Relaxed surfaces of Zr9Pt11 (I4/m)

Miller indices refer to the conventional cell with roughly a = 10.5 Å, c = 6.9 Å. A slab's termination, or an adsorbate's site, needn't be the most stable one. Unless it was free, the lattice is the bulk crystal's, which may come from another functional.

A (132) slab (44 Pt and 36 Zr atoms), relaxed in r2SCAN with the first 40 atoms held:
80
Lattice="8.1254 0 0 -2.414 19.2533 0 0 0 22.8944" pbc="T T F"
Pt 2.901 0.79 9.895
Pt -0.169 3.001 9.89
Zr 3.153 15.721 9.87
Zr 5.428 2.002 10.209
Pt 2.788 6.296 10.242
Pt -0.282 8.507 10.238
Zr 5.707 13.468 10.22
Zr 0 0 10.262
Pt 5.491 4.813 10.262
Zr 0.004 5.786 10.305
Zr 5.084 8.011 10.274
Pt 2.856 9.627 10.262
Pt 5.993 10.746 10.287
Zr 0.627 11.242 10.251
Pt 2.923 12.957 10.282
Pt 0.221 14.44 10.262
Zr 0.283 17.251 10.316
Pt 5.88 16.252 10.634
Pt 2.81 18.463 10.63
Zr 2.559 3.532 10.655
Zr 1.725 8.081 12.24
Pt -0.941 12.404 12.264
Pt 4.115 14.615 12.26
Zr 3.656 0.371 12.644
Pt 6.416 0.868 12.608
Pt 1.428 1.987 12.632
Zr 7.325 3.602 12.62
Zr 4.28 5.828 12.589
Pt 6.918 6.8 12.632
Zr 4.284 11.613 12.632
Zr 1.586 13.615 12.579
Pt 1.649 16.427 12.632
Pt -1.054 17.91 12.612
Pt 4.565 3.106 12.656
Pt 1.496 5.317 12.652
Zr -1.145 9.612 12.685
Zr 4.287 17.399 12.675
Pt 4.452 8.612 13.004
Pt 1.383 10.823 13
Zr -1.283 15.146 13.025
Pt 4.437 8.493 7.573
Pt 1.23 10.767 7.596
Zr 6.836 4.019 7.731
Zr 6.902 9.636 7.828
Zr 1.461 1.914 7.878
Zr 4.027 5.707 7.914
Zr 1.495 13.54 7.861
Pt 4.295 13.88 7.949
Pt 6.839 1.184 8.043
Zr -1.607 15.603 8.011
Pt 1.099 16.232 7.971
Zr 2.084 18.824 7.984
Pt -0.857 18.381 8.09
Pt 4.029 2.977 8.169
Pt 1.427 4.694 8.222
Pt -1.022 12.527 8.176
Pt 6.614 6.732 8.261
Zr 1.778 8.133 8.398
Zr 3.944 11.127 8.359
Pt 4.561 17.604 8.395
Zr 0.339 0.486 14.536
Zr 2.506 3.48 14.496
Pt 5.434 13.263 14.499
Pt 5.795 4.882 14.633
Pt 2.856 6.92 14.672
Pt 0.255 8.637 14.726
Pt 2.892 18.34 14.718
Pt 2.727 12.485 14.805
Pt 5.57 10.429 14.851
Zr -0.215 12.042 14.911
Pt 0.77 14.635 14.924
Zr 3.477 15.263 14.884
Pt 5.7 16.987 14.945
Zr 0.256 5.907 14.98
Zr 2.823 9.699 15.016
Zr 0.375 17.326 15.034
Zr 5.507 1.978 15.066
Zr 5.572 7.595 15.163
Pt 3.054 0.846 15.299
Pt -0.154 3.12 15.322

A (132) slab with CO2H added as an adsorbate (1 C, 1 H, 2 O, 44 Pt and 36 Zr atoms), relaxed in r2SCAN with the first 40 atoms held:
84
Lattice="8.1254 0 0 -2.414 19.2533 0 0 0 22.8944" pbc="T T F"
Pt 4.437 8.493 6.323
Pt 1.23 10.767 6.346
Zr 6.836 4.019 6.481
Zr 1.461 1.914 6.628
Zr 6.902 9.636 6.578
Zr 1.495 13.54 6.611
Zr 4.027 5.707 6.664
Pt 4.295 13.88 6.699
Pt 1.099 16.232 6.721
Zr 2.084 18.824 6.734
Pt 6.839 1.184 6.793
Zr -1.607 15.603 6.761
Pt -0.857 18.381 6.84
Pt 4.029 2.977 6.919
Pt -1.022 12.527 6.926
Pt 1.427 4.694 6.972
Pt 6.614 6.732 7.011
Zr 1.778 8.133 7.148
Zr 3.944 11.127 7.109
Pt 4.561 17.604 7.145
Pt 2.901 0.79 8.645
Pt -0.169 3.001 8.64
Zr 3.153 15.721 8.62
Zr 0 0 9.012
Zr 5.428 2.002 8.959
Pt 5.491 4.813 9.012
Pt 2.788 6.296 8.992
Zr 5.084 8.011 9.024
Pt -0.282 8.507 8.988
Pt 2.856 9.627 9.012
Pt 5.993 10.746 9.037
Zr 0.627 11.242 9.001
Pt 2.923 12.957 9.032
Zr 5.707 13.468 8.97
Pt 0.221 14.44 9.012
Zr 0.004 5.786 9.055
Zr 0.283 17.251 9.066
Zr 2.559 3.532 9.405
Pt 5.88 16.252 9.384
Pt 2.81 18.463 9.38
Pt 1.21 1.605 10.89
Pt -0.926 12.457 11.044
Pt 4.076 14.726 11.029
Zr 1.673 8.164 11.091
Zr 4.109 11.564 11.251
Zr 1.549 13.694 11.313
Pt 6.47 0.943 11.413
Pt 4.726 3.135 11.423
Pt 1.495 5.434 11.432
Zr 4.314 5.791 11.383
Zr -1.199 9.723 11.445
Zr 4.378 17.507 11.412
Pt -0.891 17.869 11.446
Zr 3.682 0.385 11.479
Zr 7.511 3.604 11.47
Pt 7.17 7.018 11.607
Pt 4.488 8.551 11.635
Pt 1.775 16.58 11.554
Pt 1.265 10.823 11.925
Zr -1.364 15.162 11.921
Zr 2.416 3.264 12.863
Zr 0.431 0.559 13.232
Pt 5.342 13.237 13.158
Pt 5.949 4.931 13.422
Pt 2.861 7.043 13.407
Pt 5.361 10.513 13.504
Pt 2.72 12.573 13.51
Pt 2.931 18.434 13.517
Zr 3.493 15.363 13.617
Pt 0.787 14.689 13.686
Pt 5.693 17.102 13.744
Zr 5.538 2.064 13.816
Zr 0.348 5.96 13.821
Pt 0.015 8.688 13.775
Zr 2.829 9.717 13.829
Zr -0.319 12.187 13.818
Zr 0.395 17.355 13.85
Zr 5.561 7.611 13.901
Pt 3.067 0.919 14.14
Pt -0.05 3.122 14.126
C 0.46 9.927 15.259
O -0.087 11.02 15.614
O 1.752 9.793 15.875
H 1.887 10.588 16.423

A (132) slab with CO2H added as an adsorbate (1 C, 1 H, 2 O, 44 Pt and 36 Zr atoms), relaxed in r2SCAN with the first 40 atoms held:
84
Lattice="8.1254 0 0 -2.414 19.2533 0 0 0 22.8944" pbc="T T F"
Pt 4.437 8.493 6.323
Pt 1.23 10.767 6.346
Zr 6.836 4.019 6.481
Zr 1.461 1.914 6.628
Zr 6.902 9.636 6.578
Zr 1.495 13.54 6.611
Zr 4.027 5.707 6.664
Pt 4.295 13.88 6.699
Pt 1.099 16.232 6.721
Zr 2.084 18.824 6.734
Pt 6.839 1.184 6.793
Zr -1.607 15.603 6.761
Pt -0.857 18.381 6.84
Pt 4.029 2.977 6.919
Pt -1.022 12.527 6.926
Pt 1.427 4.694 6.972
Pt 6.614 6.732 7.011
Zr 1.778 8.133 7.148
Zr 3.944 11.127 7.109
Pt 4.561 17.604 7.145
Pt 2.901 0.79 8.645
Pt -0.169 3.001 8.64
Zr 3.153 15.721 8.62
Zr 0 0 9.012
Zr 5.428 2.002 8.959
Pt 5.491 4.813 9.012
Pt 2.788 6.296 8.992
Zr 5.084 8.011 9.024
Pt -0.282 8.507 8.988
Pt 2.856 9.627 9.012
Pt 5.993 10.746 9.037
Zr 0.627 11.242 9.001
Pt 2.923 12.957 9.032
Zr 5.707 13.468 8.97
Pt 0.221 14.44 9.012
Zr 0.004 5.786 9.055
Zr 0.283 17.251 9.066
Zr 2.559 3.532 9.405
Pt 5.88 16.252 9.384
Pt 2.81 18.463 9.38
Pt 1.209 1.599 10.89
Pt -0.955 12.435 11.039
Pt 4.071 14.721 11.04
Zr 1.699 8.167 11.11
Zr 4.149 11.562 11.303
Zr 1.541 13.724 11.296
Pt 6.459 0.945 11.421
Pt 4.707 3.139 11.422
Zr 7.51 3.602 11.447
Zr 4.281 5.81 11.396
Pt 7.002 6.911 11.441
Zr -1.213 9.674 11.434
Zr 4.377 17.506 11.412
Zr 3.675 0.381 11.481
Pt 1.501 5.482 11.461
Pt -0.897 17.858 11.451
Pt 1.772 16.586 11.563
Pt 4.433 8.566 11.759
Pt 1.281 10.865 11.808
Zr -1.381 15.145 11.925
Zr 2.401 3.27 12.862
Zr 0.424 0.55 13.231
Pt 5.313 13.217 13.19
Pt 5.961 4.924 13.386
Pt 0.192 8.688 13.487
Pt 2.662 12.557 13.524
Pt 2.928 18.423 13.521
Pt 2.844 6.986 13.573
Pt 5.536 10.447 13.588
Zr 3.473 15.379 13.632
Zr -0.293 12.143 13.678
Pt 0.773 14.681 13.699
Pt 5.69 17.083 13.745
Zr 5.528 2.056 13.813
Zr 0.335 5.925 13.795
Zr 5.699 7.622 13.94
Zr 2.78 9.855 13.901
Zr 0.391 17.346 13.856
Pt 3.063 0.919 14.132
Pt -0.058 3.111 14.12
C 3.333 7.76 15.361
O 2.943 8.883 15.826
O 4.581 7.377 15.964
H 4.767 8.033 16.662

A (132) slab with CO2H added as an adsorbate (1 C, 1 H, 2 O, 44 Pt and 36 Zr atoms), relaxed in r2SCAN with the first 40 atoms held:
84
Lattice="8.1254 0 0 -2.414 19.2533 0 0 0 22.8944" pbc="T T F"
Pt 4.437 8.493 6.323
Pt 1.23 10.767 6.346
Zr 6.836 4.019 6.481
Zr 1.461 1.914 6.628
Zr 6.902 9.636 6.578
Zr 1.495 13.54 6.611
Zr 4.027 5.707 6.664
Pt 4.295 13.88 6.699
Pt 1.099 16.232 6.721
Zr 2.084 18.824 6.734
Pt 6.839 1.184 6.793
Zr -1.607 15.603 6.761
Pt -0.857 18.381 6.84
Pt 4.029 2.977 6.919
Pt -1.022 12.527 6.926
Pt 1.427 4.694 6.972
Pt 6.614 6.732 7.011
Zr 1.778 8.133 7.148
Zr 3.944 11.127 7.109
Pt 4.561 17.604 7.145
Pt 2.901 0.79 8.645
Pt -0.169 3.001 8.64
Zr 3.153 15.721 8.62
Zr 0 0 9.012
Zr 5.428 2.002 8.959
Pt 5.491 4.813 9.012
Pt 2.788 6.296 8.992
Zr 5.084 8.011 9.024
Pt -0.282 8.507 8.988
Pt 2.856 9.627 9.012
Pt 5.993 10.746 9.037
Zr 0.627 11.242 9.001
Pt 2.923 12.957 9.032
Zr 5.707 13.468 8.97
Pt 0.221 14.44 9.012
Zr 0.004 5.786 9.055
Zr 0.283 17.251 9.066
Zr 2.559 3.532 9.405
Pt 5.88 16.252 9.384
Pt 2.81 18.463 9.38
Pt 1.208 1.597 10.889
Pt -0.91 12.434 11.035
Pt 4.095 14.729 11.037
Zr 1.663 8.15 11.105
Zr 4.136 11.551 11.26
Zr 1.562 13.72 11.298
Pt 6.457 0.944 11.401
Pt 4.703 3.145 11.42
Pt 1.456 5.454 11.439
Zr 4.263 5.801 11.397
Zr -1.204 9.683 11.442
Zr 4.351 17.47 11.441
Zr 3.669 0.372 11.471
Zr 7.492 3.588 11.457
Pt 6.986 6.924 11.455
Pt 1.718 16.58 11.533
Pt -0.953 17.831 11.533
Pt 4.445 8.6 11.668
Pt 1.305 10.833 11.823
Zr -1.389 15.112 11.929
Zr 2.382 3.273 12.858
Zr 0.415 0.575 13.23
Pt 5.329 13.161 13.156
Pt 5.938 4.943 13.404
Pt 2.844 7.085 13.438
Pt 0.199 8.698 13.539
Pt 2.677 12.539 13.517
Pt 2.934 18.511 13.49
Pt 5.511 10.422 13.593
Zr -0.284 12.105 13.683
Pt 0.798 14.662 13.694
Zr 5.506 2.099 13.804
Zr 0.313 5.964 13.792
Zr 2.808 9.775 13.809
Zr 3.506 15.218 13.779
Zr 5.57 7.632 13.9
Pt 5.806 17.172 13.899
Zr 0.408 17.327 13.857
Pt 3.061 0.923 14.122
Pt -0.066 3.137 14.132
C 5.067 16.608 15.673
O 4.155 15.728 15.777
O 5.477 17.154 16.812
H 4.959 16.754 17.535

A (132) slab with CO2H added as an adsorbate (1 C, 1 H, 2 O, 44 Pt and 36 Zr atoms), relaxed in r2SCAN with the first 40 atoms held:
84
Lattice="8.1254 0 0 -2.414 19.2533 0 0 0 22.8944" pbc="T T F"
Pt 4.437 8.493 6.323
Pt 1.23 10.767 6.346
Zr 6.836 4.019 6.481
Zr 1.461 1.914 6.628
Zr 6.902 9.636 6.578
Zr 1.495 13.54 6.611
Zr 4.027 5.707 6.664
Pt 4.295 13.88 6.699
Pt 1.099 16.232 6.721
Zr 2.084 18.824 6.734
Pt 6.839 1.184 6.793
Zr -1.607 15.603 6.761
Pt -0.857 18.381 6.84
Pt 4.029 2.977 6.919
Pt -1.022 12.527 6.926
Pt 1.427 4.694 6.972
Pt 6.614 6.732 7.011
Zr 1.778 8.133 7.148
Zr 3.944 11.127 7.109
Pt 4.561 17.604 7.145
Pt 2.901 0.79 8.645
Pt -0.169 3.001 8.64
Zr 3.153 15.721 8.62
Zr 0 0 9.012
Zr 5.428 2.002 8.959
Pt 5.491 4.813 9.012
Pt 2.788 6.296 8.992
Zr 5.084 8.011 9.024
Pt -0.282 8.507 8.988
Pt 2.856 9.627 9.012
Pt 5.993 10.746 9.037
Zr 0.627 11.242 9.001
Pt 2.923 12.957 9.032
Zr 5.707 13.468 8.97
Pt 0.221 14.44 9.012
Zr 0.004 5.786 9.055
Zr 0.283 17.251 9.066
Zr 2.559 3.532 9.405
Pt 5.88 16.252 9.384
Pt 2.81 18.463 9.38
Pt 1.194 1.608 10.89
Pt -0.957 12.438 11.044
Pt 4.076 14.728 11.036
Zr 1.661 8.176 11.14
Zr 4.148 11.595 11.313
Zr 1.54 13.701 11.298
Pt 6.444 0.955 11.426
Pt 4.696 3.155 11.421
Pt 1.463 5.462 11.437
Zr 4.256 5.816 11.407
Pt 6.971 6.91 11.431
Zr 4.373 17.514 11.41
Pt -0.901 17.869 11.448
Zr 3.669 0.386 11.475
Zr 7.481 3.595 11.457
Zr -1.205 9.705 11.466
Pt 4.436 8.628 11.612
Pt 1.762 16.594 11.552
Pt 1.268 10.863 11.924
Zr -1.366 15.161 11.909
Zr 2.382 3.256 12.853
Zr 0.408 0.553 13.233
Pt 5.397 13.269 13.23
Pt 5.937 4.95 13.404
Pt 2.841 7.135 13.445
Pt 0.21 8.585 13.509
Pt 2.771 12.614 13.471
Pt 2.92 18.433 13.518
Pt 5.406 10.511 13.56
Zr 3.469 15.393 13.616
Pt 0.771 14.685 13.668
Pt 5.692 17.096 13.741
Zr 5.508 2.078 13.814
Zr 0.313 5.912 13.796
Zr -0.27 12.137 13.85
Zr 5.56 7.675 13.863
Zr 0.39 17.356 13.854
Zr 2.729 9.824 13.977
Pt 3.05 0.919 14.134
Pt -0.069 3.111 14.131
O 0.447 11.352 15.713
C 1.465 10.596 15.84
O 1.745 10.257 17.094
H 1.081 10.666 17.682

A (132) slab with CO2H added as an adsorbate (1 C, 1 H, 2 O, 44 Pt and 36 Zr atoms), relaxed in r2SCAN with the first 40 atoms held:
84
Lattice="8.1254 0 0 -2.414 19.2533 0 0 0 22.8944" pbc="T T F"
Pt 4.437 8.493 6.323
Pt 1.23 10.767 6.346
Zr 6.836 4.019 6.481
Zr 1.461 1.914 6.628
Zr 6.902 9.636 6.578
Zr 1.495 13.54 6.611
Zr 4.027 5.707 6.664
Pt 4.295 13.88 6.699
Pt 1.099 16.232 6.721
Zr 2.084 18.824 6.734
Pt 6.839 1.184 6.793
Zr -1.607 15.603 6.761
Pt -0.857 18.381 6.84
Pt 4.029 2.977 6.919
Pt -1.022 12.527 6.926
Pt 1.427 4.694 6.972
Pt 6.614 6.732 7.011
Zr 1.778 8.133 7.148
Zr 3.944 11.127 7.109
Pt 4.561 17.604 7.145
Pt 2.901 0.79 8.645
Pt -0.169 3.001 8.64
Zr 3.153 15.721 8.62
Zr 0 0 9.012
Zr 5.428 2.002 8.959
Pt 5.491 4.813 9.012
Pt 2.788 6.296 8.992
Zr 5.084 8.011 9.024
Pt -0.282 8.507 8.988
Pt 2.856 9.627 9.012
Pt 5.993 10.746 9.037
Zr 0.627 11.242 9.001
Pt 2.923 12.957 9.032
Zr 5.707 13.468 8.97
Pt 0.221 14.44 9.012
Zr 0.004 5.786 9.055
Zr 0.283 17.251 9.066
Zr 2.559 3.532 9.405
Pt 5.88 16.252 9.384
Pt 2.81 18.463 9.38
Pt 1.196 1.607 10.89
Pt -0.959 12.436 11.044
Pt 4.078 14.723 11.037
Zr 1.664 8.181 11.136
Zr 4.145 11.586 11.313
Zr 1.539 13.7 11.299
Pt 6.446 0.953 11.423
Pt 4.698 3.154 11.422
Pt 1.464 5.464 11.436
Zr 4.257 5.814 11.404
Pt 6.969 6.912 11.434
Zr 4.375 17.512 11.41
Pt -0.9 17.869 11.448
Zr 3.669 0.386 11.475
Zr 7.485 3.595 11.457
Zr -1.205 9.704 11.464
Pt 4.433 8.631 11.613
Pt 1.768 16.592 11.552
Pt 1.267 10.865 11.933
Zr -1.366 15.157 11.911
Zr 2.383 3.26 12.854
Zr 0.411 0.557 13.233
Pt 5.389 13.252 13.219
Pt 5.94 4.948 13.404
Pt 2.841 7.137 13.441
Pt 0.213 8.616 13.498
Pt 2.745 12.624 13.468
Pt 2.923 18.435 13.517
Pt 5.429 10.491 13.562
Zr 3.472 15.392 13.617
Pt 0.772 14.687 13.671
Pt 5.693 17.098 13.742
Zr 5.511 2.077 13.814
Zr 0.316 5.928 13.791
Zr 5.561 7.662 13.86
Zr -0.271 12.133 13.86
Zr 0.39 17.353 13.851
Zr 2.753 9.815 14.006
Pt 3.053 0.919 14.133
Pt -0.068 3.117 14.129
O 0.268 11.53 15.853
O 2.145 10.321 15.992
C 1.166 10.934 16.496
H 1.093 10.941 17.589

A (132) slab (44 Pt and 36 Zr atoms), relaxed in r2SCAN with the first 40 atoms held:
80
Lattice="8.1254 0 0 -2.414 19.2533 0 0 0 22.8944" pbc="T T F"
Pt 4.437 8.493 6.323
Pt 1.23 10.767 6.346
Zr 6.836 4.019 6.481
Zr 1.461 1.914 6.628
Zr 6.902 9.636 6.578
Zr 1.495 13.54 6.611
Zr 4.027 5.707 6.664
Pt 4.295 13.88 6.699
Pt 1.099 16.232 6.721
Zr 2.084 18.824 6.734
Pt 6.839 1.184 6.793
Zr -1.607 15.603 6.761
Pt -0.857 18.381 6.84
Pt 4.029 2.977 6.919
Pt -1.022 12.527 6.926
Pt 1.427 4.694 6.972
Pt 6.614 6.732 7.011
Zr 1.778 8.133 7.148
Zr 3.944 11.127 7.109
Pt 4.561 17.604 7.145
Pt 2.901 0.79 8.645
Pt -0.169 3.001 8.64
Zr 3.153 15.721 8.62
Zr 0 0 9.012
Zr 5.428 2.002 8.959
Pt 5.491 4.813 9.012
Pt 2.788 6.296 8.992
Zr 5.084 8.011 9.024
Pt -0.282 8.507 8.988
Pt 2.856 9.627 9.012
Pt 5.993 10.746 9.037
Zr 0.627 11.242 9.001
Pt 2.923 12.957 9.032
Zr 5.707 13.468 8.97
Pt 0.221 14.44 9.012
Zr 0.004 5.786 9.055
Zr 0.283 17.251 9.066
Zr 2.559 3.532 9.405
Pt 5.88 16.252 9.384
Pt 2.81 18.463 9.38
Pt 1.199 1.605 10.89
Pt -0.949 12.427 11.05
Pt 4.076 14.72 11.037
Zr 1.671 8.158 11.105
Zr 4.181 11.619 11.316
Zr 1.543 13.729 11.3
Pt 6.451 0.949 11.419
Pt 4.704 3.149 11.426
Pt 1.463 5.458 11.441
Zr 4.268 5.808 11.403
Zr -1.19 9.684 11.445
Zr 4.377 17.51 11.414
Zr 3.671 0.386 11.477
Zr 7.491 3.596 11.464
Pt 6.988 6.928 11.46
Pt -0.897 17.862 11.453
Pt 1.775 16.59 11.564
Pt 4.451 8.627 11.668
Pt 1.305 10.865 11.826
Zr -1.377 15.15 11.934
Zr 2.392 3.264 12.861
Zr 0.417 0.56 13.235
Pt 5.343 13.235 13.225
Pt 5.946 4.946 13.412
Pt 2.848 7.112 13.436
Pt 0.218 8.7 13.535
Pt 2.684 12.573 13.528
Pt 2.929 18.437 13.52
Pt 5.526 10.452 13.591
Zr 3.479 15.37 13.632
Zr -0.278 12.139 13.694
Pt 0.778 14.684 13.699
Pt 5.687 17.096 13.746
Zr 5.52 2.074 13.814
Zr 0.322 5.967 13.792
Zr 2.816 9.81 13.804
Zr 5.575 7.646 13.894
Zr 0.392 17.35 13.855
Pt 3.058 0.917 14.134
Pt -0.063 3.126 14.127

A (321) slab (33 Pt and 27 Zr atoms), relaxed in r2SCAN with the first 20 atoms held:
60
Lattice="8.1254 0 0 0.9862 17.1317 0 0 0 22.5152" pbc="T T F"
Pt 1.473 6.126 10.163
Pt 3.774 15.578 10.245
Zr 4.125 0.834 10.309
Zr 6.401 10.287 10.361
Pt 7.905 13.138 10.355
Pt 3.673 11.16 10.684
Pt 4.988 3.48 10.766
Zr 3.041 8.366 10.785
Zr 0.99 15.645 10.755
Zr 6.698 5.968 11.02
Zr 2.229 3.569 11.256
Pt 8.407 8.455 11.274
Zr 5.266 13.422 11.286
Pt 1.596 0.775 11.356
Zr 6.995 1.648 11.679
Zr 1.145 11.101 11.732
Pt 6.477 15.929 11.686
Pt 2.482 13.489 11.796
Pt 3.797 5.809 11.878
Pt 5.27 8.759 12.352
Pt 6.734 10.083 7.741
Pt 4.249 0.477 7.762
Zr 8.063 12.379 7.783
Zr 3.992 10.142 8.009
Zr 1.005 4.528 8.1
Pt 2.658 7.753 8.148
Pt 0.882 14.932 8.143
Pt 6.656 5.548 8.332
Zr 1.555 0.125 8.371
Zr 6.081 2.796 8.437
Pt 3.166 2.976 8.552
Zr 8.135 7.903 8.558
Pt 5.455 12.466 8.703
Zr 6.166 15.153 8.663
Pt 1.445 10.461 8.948
Zr 4.011 5.531 8.983
Pt 6.795 0.188 9.109
Pt 5.362 7.969 9.084
Zr 2.796 13.228 9.053
Pt 0.439 2.354 9.365
Zr 1.156 6.362 13.026
Pt 6.717 11.689 12.964
Pt 3.852 1.392 13.097
Pt 7.992 3.993 13.114
Zr 3.456 15.797 13.081
Pt 8.963 16.617 13.344
Zr 4.013 11.168 13.401
Zr 5.223 3.963 13.495
Pt 2.141 8.882 13.529
Zr 8.362 13.885 13.474
Pt 6.568 6.48 13.594
Zr 7.56 9.212 13.787
Pt 5.486 14.104 13.923
Zr 1.322 1.831 14.002
Pt 2.62 4.304 13.963
Zr 4.004 7.147 14.17
Pt 6.68 1.823 14.309
Pt 1.197 11.387 14.277
Zr 6.39 16.615 14.276
Pt 2.907 13.481 14.538

A (321) slab (33 Pt and 27 Zr atoms), relaxed in r2SCAN with the first 31 atoms held:
60
Lattice="8.1254 0 0 0.9862 17.1317 0 0 0 22.5152" pbc="T T F"
Pt 2.907 13.481 6.727
Pt 6.68 1.823 6.956
Pt 1.197 11.387 6.988
Zr 6.39 16.615 6.989
Zr 4.004 7.147 7.096
Zr 1.322 1.831 7.264
Pt 2.62 4.304 7.302
Pt 5.486 14.104 7.342
Zr 7.56 9.212 7.478
Pt 6.568 6.48 7.671
Pt 2.141 8.882 7.736
Zr 5.223 3.963 7.77
Zr 8.362 13.885 7.791
Zr 4.013 11.168 7.864
Pt 8.963 16.617 7.921
Pt 3.852 1.392 8.168
Pt 7.992 3.993 8.151
Zr 1.156 6.362 8.239
Zr 3.456 15.797 8.185
Pt 6.717 11.689 8.302
Pt 5.27 8.759 8.913
Pt 3.797 5.809 9.388
Zr 1.145 11.101 9.533
Pt 2.482 13.489 9.47
Zr 6.995 1.648 9.586
Pt 6.477 15.929 9.579
Pt 1.596 0.775 9.909
Zr 2.229 3.569 10.009
Pt 8.407 8.455 9.991
Zr 5.266 13.422 9.98
Zr 6.698 5.968 10.245
Pt 5.005 3.485 10.412
Zr 3.028 8.384 10.49
Zr 0.967 15.576 10.513
Pt 3.68 11.151 10.679
Pt 7.783 13.09 10.739
Zr 4.164 0.815 10.888
Zr 6.387 10.275 10.881
Pt 1.393 6.095 10.972
Pt 3.796 15.571 11.004
Pt 0.428 2.363 11.881
Pt 6.81 0.178 12.138
Zr 3.989 5.519 12.236
Pt 5.335 7.957 12.191
Zr 2.844 13.261 12.234
Pt 1.451 10.361 12.318
Pt 5.454 12.457 12.584
Zr 6.166 15.147 12.602
Pt 3.153 2.977 12.65
Zr 8.109 7.877 12.691
Zr 1.57 0.138 12.839
Zr 6.072 2.812 12.777
Pt 6.611 5.541 12.98
Zr 0.977 4.567 13.11
Pt 2.619 7.686 13.088
Pt 0.889 14.927 13.124
Zr 3.987 10.113 13.29
Zr 8.092 12.353 13.335
Pt 4.254 0.495 13.45
Pt 6.742 10.072 13.503

A (321) slab with CO2H added as an adsorbate (1 C, 1 H, 2 O, 33 Pt and 27 Zr atoms), relaxed in r2SCAN with the first 34 atoms held:
64
Lattice="8.1254 0 0 0.9862 17.1317 0 0 0 22.5152" pbc="T T F"
Pt 4.249 0.477 6.512
Pt 6.734 10.083 6.491
Zr 8.063 12.379 6.533
Zr 3.992 10.142 6.759
Zr 1.005 4.528 6.85
Pt 2.658 7.753 6.898
Pt 0.882 14.932 6.893
Zr 1.555 0.125 7.121
Pt 6.656 5.548 7.082
Zr 6.081 2.796 7.187
Pt 3.166 2.976 7.302
Zr 8.135 7.903 7.308
Zr 6.166 15.153 7.413
Pt 5.455 12.466 7.453
Zr 4.011 5.531 7.733
Pt 1.445 10.461 7.698
Pt 5.362 7.969 7.834
Zr 2.796 13.228 7.803
Pt 6.795 0.188 7.859
Pt 0.439 2.354 8.115
Pt 1.473 6.126 8.913
Pt 3.774 15.578 8.995
Zr 4.125 0.834 9.059
Zr 6.401 10.287 9.111
Pt 7.905 13.138 9.105
Pt 3.673 11.16 9.434
Pt 4.988 3.48 9.516
Zr 3.041 8.366 9.535
Zr 0.99 15.645 9.505
Zr 6.698 5.968 9.77
Zr 2.229 3.569 10.006
Pt 8.407 8.455 10.024
Zr 5.266 13.422 10.036
Pt 1.596 0.775 10.106
Pt 6.53 15.865 10.24
Zr 7.105 1.844 10.347
Zr 1.087 11.116 10.42
Pt 3.83 5.793 10.521
Pt 2.458 13.496 10.492
Pt 4.899 9.509 11.405
Pt 6.588 11.771 11.703
Pt 3.796 1.683 11.751
Pt 8.199 3.993 11.837
Zr 1.276 6.463 11.756
Zr 3.373 15.831 11.807
Pt 8.923 16.716 12.05
Zr 5.352 4.053 12.223
Pt 2.169 9.016 12.197
Zr 8.179 13.979 12.16
Pt 6.773 6.426 12.41
Zr 7.387 9.206 12.389
Zr 3.741 11.721 12.392
Zr 4.236 7.296 12.663
Pt 5.367 14.206 12.683
Pt 2.817 4.527 12.83
Zr 6.281 16.804 12.755
Zr 1.373 1.876 12.938
Pt 6.715 1.895 13.018
Pt 0.998 11.47 12.99
Pt 2.499 13.858 13.427
C 2.455 3.762 14.659
O 1.966 2.603 14.872
O 2.681 4.491 15.748
H 2.394 3.967 16.519

A (321) slab with CO2H added as an adsorbate (1 C, 1 H, 2 O, 33 Pt and 27 Zr atoms), relaxed in r2SCAN with the first 34 atoms held:
64
Lattice="8.1254 0 0 0.9862 17.1317 0 0 0 22.5152" pbc="T T F"
Pt 4.249 0.477 6.512
Pt 6.734 10.083 6.491
Zr 8.063 12.379 6.533
Zr 3.992 10.142 6.759
Zr 1.005 4.528 6.85
Pt 2.658 7.753 6.898
Pt 0.882 14.932 6.893
Zr 1.555 0.125 7.121
Pt 6.656 5.548 7.082
Zr 6.081 2.796 7.187
Pt 3.166 2.976 7.302
Zr 8.135 7.903 7.308
Zr 6.166 15.153 7.413
Pt 5.455 12.466 7.453
Zr 4.011 5.531 7.733
Pt 1.445 10.461 7.698
Pt 5.362 7.969 7.834
Zr 2.796 13.228 7.803
Pt 6.795 0.188 7.859
Pt 0.439 2.354 8.115
Pt 1.473 6.126 8.913
Pt 3.774 15.578 8.995
Zr 4.125 0.834 9.059
Zr 6.401 10.287 9.111
Pt 7.905 13.138 9.105
Pt 3.673 11.16 9.434
Pt 4.988 3.48 9.516
Zr 3.041 8.366 9.535
Zr 0.99 15.645 9.505
Zr 6.698 5.968 9.77
Zr 2.229 3.569 10.006
Pt 8.407 8.455 10.024
Zr 5.266 13.422 10.036
Pt 1.596 0.775 10.106
Pt 6.488 15.862 10.223
Zr 7.104 1.881 10.352
Zr 1.09 11.115 10.429
Pt 3.887 5.857 10.499
Pt 2.455 13.487 10.492
Pt 4.885 9.573 11.409
Pt 3.856 1.767 11.716
Pt 6.658 11.748 11.669
Zr 1.295 6.427 11.754
Pt 8.099 4.012 11.888
Zr 3.288 15.787 11.956
Pt 8.764 16.722 11.971
Zr 5.312 4.113 12.224
Pt 2.142 9.003 12.205
Zr 8.232 13.996 12.175
Pt 6.779 6.464 12.443
Zr 7.382 9.193 12.384
Zr 3.702 11.783 12.411
Pt 2.654 4.262 12.622
Pt 5.414 14.118 12.599
Zr 4.267 7.408 12.651
Zr 6.141 16.855 12.829
Zr 1.361 1.701 12.901
Pt 6.663 1.907 13.002
Pt 1.026 11.468 13.019
Pt 2.433 13.85 13.594
C 3.64 16.865 14.041
O 1.941 0.623 14.636
O 4.913 16.733 14.733
H 3.95 0.288 15.425
